Relaxed structures from a DFT study of the Si vacancy on Si-terminated R-3m CaSi2(0001)

They can include metastable forms and reference structures, such as a clean host or a free molecule. Learned potentials proposed many of the starting structures, and made any amorphous part.

A slab (Ca18Si53), relaxed in r2SCAN with the first 27 atoms held:
71
Lattice="11.6073 0 0 5.8036 10.0522 0 0 0 26" pbc="T T F"
Si 0 0 6.5
Si 3.869 0 6.5
Si 7.738 0 6.5
Si 1.934 3.351 6.5
Si 5.804 3.351 6.5
Si 9.673 3.351 6.5
Si 3.869 6.702 6.5
Si 7.738 6.702 6.5
Si 11.607 6.702 6.5
Si 3.869 2.234 7.312
Si 7.738 2.234 7.312
Si 11.607 2.234 7.312
Si 5.804 5.585 7.312
Si 9.673 5.585 7.312
Si 13.542 5.585 7.312
Si 7.738 8.935 7.312
Si 11.607 8.935 7.312
Si 15.476 8.935 7.312
Ca 1.934 1.117 9.334
Ca 5.804 1.117 9.334
Ca 9.673 1.117 9.334
Ca 3.869 4.468 9.334
Ca 7.738 4.468 9.334
Ca 11.607 4.468 9.334
Ca 5.804 7.818 9.334
Ca 9.673 7.818 9.334
Ca 13.542 7.818 9.334
Si 5.806 3.352 11.496
Si 9.67 3.352 11.496
Si 13.542 3.357 11.49
Si 7.738 6.698 11.496
Si 11.61 6.703 11.495
Si 15.473 6.703 11.495
Si 9.678 10.049 11.49
Si 13.542 10.048 11.495
Si 17.406 10.049 11.49
Si 1.934 1.117 12.441
Si 7.738 4.468 12.449
Si 5.812 1.12 12.453
Si 9.664 1.12 12.453
Si 3.876 4.473 12.453
Si 11.6 4.473 12.453
Si 5.802 7.809 12.453
Si 9.674 7.809 12.453
Si 13.542 7.818 12.471
Ca 0.001 0.001 14.572
Ca 3.867 0 14.571
Ca 7.739 0.005 14.618
Ca 1.934 3.349 14.572
Ca 5.795 3.346 14.625
Ca 9.681 3.346 14.625
Ca 3.873 6.699 14.618
Ca 7.738 6.711 14.625
Ca 11.602 6.699 14.617
Si 3.682 2.126 16.689
Si 11.793 2.127 16.688
Si 7.737 9.15 16.688
Si 13.541 5.6 16.753
Si 11.62 8.928 16.753
Si 15.462 8.927 16.754
Si 7.737 4.467 16.853
Si 5.707 1.159 17.134
Si 9.768 1.158 17.132
Si 7.738 2.183 17.09
Si 3.857 4.364 17.13
Si 11.619 4.364 17.137
Si 5.759 5.61 17.094
Si 9.717 5.61 17.086
Si 5.887 7.88 17.134
Si 9.588 7.881 17.132
Si 13.541 7.818 17.522

A slab (Ca18Si53), relaxed in r2SCAN with the first 27 atoms held:
71
Lattice="11.6073 0 0 5.8036 10.0522 0 0 0 26" pbc="T T F"
Si 0 0 6.5
Si 3.869 0 6.5
Si 7.738 0 6.5
Si 1.934 3.351 6.5
Si 5.804 3.351 6.5
Si 9.673 3.351 6.5
Si 3.869 6.702 6.5
Si 7.738 6.702 6.5
Si 11.607 6.702 6.5
Si 3.869 2.234 7.312
Si 7.738 2.234 7.312
Si 11.607 2.234 7.312
Si 5.804 5.585 7.312
Si 9.673 5.585 7.312
Si 13.542 5.585 7.312
Si 7.738 8.935 7.312
Si 11.607 8.935 7.312
Si 15.476 8.935 7.312
Ca 1.934 1.117 9.334
Ca 5.804 1.117 9.334
Ca 9.673 1.117 9.334
Ca 3.869 4.468 9.334
Ca 7.738 4.468 9.334
Ca 11.607 4.468 9.334
Ca 5.804 7.818 9.334
Ca 9.673 7.818 9.334
Ca 13.542 7.818 9.334
Si 5.812 3.356 11.481
Si 9.673 3.352 11.505
Si 13.533 3.356 11.481
Si 7.739 6.701 11.505
Si 11.606 6.701 11.505
Si 15.476 6.706 11.5
Si 9.673 10.042 11.481
Si 13.545 10.05 11.5
Si 17.407 10.05 11.5
Si 1.938 1.119 12.421
Si 5.8 1.119 12.421
Si 3.869 4.464 12.421
Si 9.673 1.122 12.47
Si 7.742 4.47 12.47
Si 11.603 4.47 12.47
Si 5.808 7.816 12.47
Si 9.673 7.814 12.47
Si 13.538 7.816 12.47
Ca 0.007 0.004 14.607
Ca 3.869 0.005 14.581
Ca 7.731 0.004 14.607
Ca 1.939 3.348 14.581
Ca 5.799 3.348 14.581
Ca 9.673 3.342 14.639
Ca 3.869 6.692 14.607
Ca 7.731 6.706 14.639
Ca 11.614 6.706 14.639
Si 5.555 1.261 16.749
Si 2.183 1.26 16.751
Si 3.869 4.18 16.751
Si 9.673 5.585 16.775
Si 15.477 8.934 16.771
Si 7.673 2.171 16.903
Si 11.673 2.172 16.902
Si 5.717 5.559 16.903
Si 13.628 5.559 16.901
Si 7.716 9.022 16.901
Si 11.628 9.023 16.901
Si 7.702 4.446 17.215
Si 11.643 4.447 17.217
Si 9.672 7.86 17.218
Si 9.673 1.134 17.321
Si 5.819 7.809 17.326
Si 13.527 7.81 17.321
